Relaxed structures from a DFT study of gaseous FeI(CO)4; name: tetracarbonyliodoiron

They can include metastable forms and fragments. An ion may have rearranged or come apart. Learned potentials proposed many of the starting structures.

The neutral form of FeI(CO)4 (4 C, 1 Fe, 1 I and 4 O atoms, doublet), relaxed in ωB97X-D3(BJ):
10
pbc="F F F"
Fe 0.174 0.188 0.07
I 1.439 1.836 1.524
C 1.535 -0.981 0.496
O 2.369 -1.696 0.761
C -1.144 -0.847 0.887
O -1.942 -1.466 1.399
C 0.118 -0.376 -1.673
O 0.079 -0.728 -2.75
C -0.964 1.601 -0.258
O -1.663 2.468 -0.455

The cation of FeI(CO)4 (4 C, 1 Fe, 1 I and 4 O atoms, charge +1, singlet), relaxed in ωB97X-D3(BJ):
10
pbc="F F F"
Fe 0.257 0.255 0.016
I 1.242 1.681 1.74
C 1.635 -0.963 0.474
O 2.45 -1.674 0.765
C -1.039 -0.779 0.794
O -1.821 -1.384 1.323
C 0.001 -0.476 -1.695
O -0.135 -0.902 -2.722
C -0.94 1.695 -0.272
O -1.65 2.547 -0.425

The anion of FeI(CO)4 (4 C, 1 Fe, 1 I and 4 O atoms, charge -1, singlet), relaxed in ωB97X-D3(BJ):
10
pbc="F F F"
Fe 0.04 -0.007 -0.128
I 0.838 -0.127 -2.643
C -1.488 -0.768 -0.669
O -2.473 -1.257 -1.003
C -0.487 0.073 1.534
O -0.835 0.124 2.63
C 0.238 1.769 -0.246
O 0.36 2.91 -0.308
C 1.452 -1.031 0.278
O 2.355 -1.687 0.555
